Relaxed point defects in Hf3Ge2 (P4/mbm)

Each is one defect in a periodic cell, named by the atoms that it adds and removes. Nearby atoms may have rearranged, and its site needn't be the most stable one. Unless it was free, the lattice is the bulk crystal's, which may come from another functional.

One interstitial H atom (Ge32HHf48), relaxed in PBEsol with the lattice free:
81
Lattice="7.0889 7.091 7.2907 7.091 -7.0931 7.2907 28.3597 -0.0042 14.5814" pbc="T T T"
Ge 4.462 0.929 3.63
Hf 5.876 2.342 5.452
Ge 9.693 -0.897 7.243
Ge 8.011 -4.47 7.273
Hf 7.079 0.005 7.273
Ge 11.556 0.932 7.27
Ge 8.01 2.625 7.275
Hf 9.412 -5.897 9.096
H 10.393 -2.789 9.096
Hf 11.827 -1.193 9.096
Hf 9.421 1.202 9.096
Hf 12.966 2.339 9.096
Ge 15.098 -4.467 10.919
Ge 13.246 -2.619 10.913
Ge 16.794 -0.924 10.918
Hf 14.172 0.002 10.914
Ge 11.556 0.932 10.922
Ge 18.641 0.926 10.919
Ge 15.096 2.623 10.917
Hf 10.628 3.549 10.92
Ge 13.247 4.474 10.917
Hf 16.513 -5.873 12.735
Hf 15.38 -2.337 12.74
Hf 18.929 -1.208 12.739
Hf 16.508 1.211 12.739
Hf 12.966 2.342 12.743
Hf 20.056 2.34 12.741
Hf 15.379 4.753 12.738
Hf 17.717 3.547 14.524
Ge 22.187 -4.47 14.566
Hf 17.719 -3.544 14.563
Ge 20.338 -2.62 14.566
Ge 16.795 -0.924 14.559
Ge 23.886 -0.924 14.564
Hf 14.173 0 14.565
Hf 21.265 0.001 14.565
Ge 18.642 0.927 14.563
Ge 25.734 0.925 14.567
Ge 22.187 2.624 14.564
Ge 20.335 4.472 14.57
Hf 23.601 -5.884 16.387
Hf 22.473 -2.336 16.387
Hf 18.924 -1.203 16.387
Hf 26.017 -1.21 16.387
Hf 23.597 1.21 16.387
Hf 20.069 2.322 16.387
Hf 27.152 2.339 16.387
Hf 22.469 4.754 16.387
Ge 29.28 -4.47 18.208
Hf 24.81 -3.546 18.205
Ge 27.431 -2.623 18.208
Ge 23.886 -0.924 18.21
Ge 30.975 -0.926 18.215
Hf 21.265 0.001 18.208
Hf 28.353 -0.002 18.208
Ge 25.734 0.925 18.207
Ge 29.28 2.619 18.209
Hf 24.81 3.547 18.206
Hf 31.897 3.545 18.249
Ge 27.433 4.473 18.206
Hf 30.693 -5.875 20.038
Hf 29.56 -2.339 20.033
Hf 26.02 -1.209 20.031
Hf 33.109 -1.21 20.035
Hf 30.688 1.209 20.035
Hf 27.146 2.34 20.03
Hf 29.559 4.751 20.036
Hf 31.901 -3.546 21.859
Ge 34.524 -2.62 21.859
Ge 30.974 -0.926 21.855
Hf 28.352 0 21.86
Ge 32.821 0.924 21.855
Hf 31.899 3.545 21.859
Ge 34.52 4.468 21.856
Hf 36.667 -2.327 23.677
Hf 33.106 -1.209 23.677
Hf 34.235 2.335 23.677
Hf 36.655 4.755 23.677
Ge 38.053 -0.901 25.531
Hf 35.439 0.001 25.5
Hf 40.2 -1.211 27.324
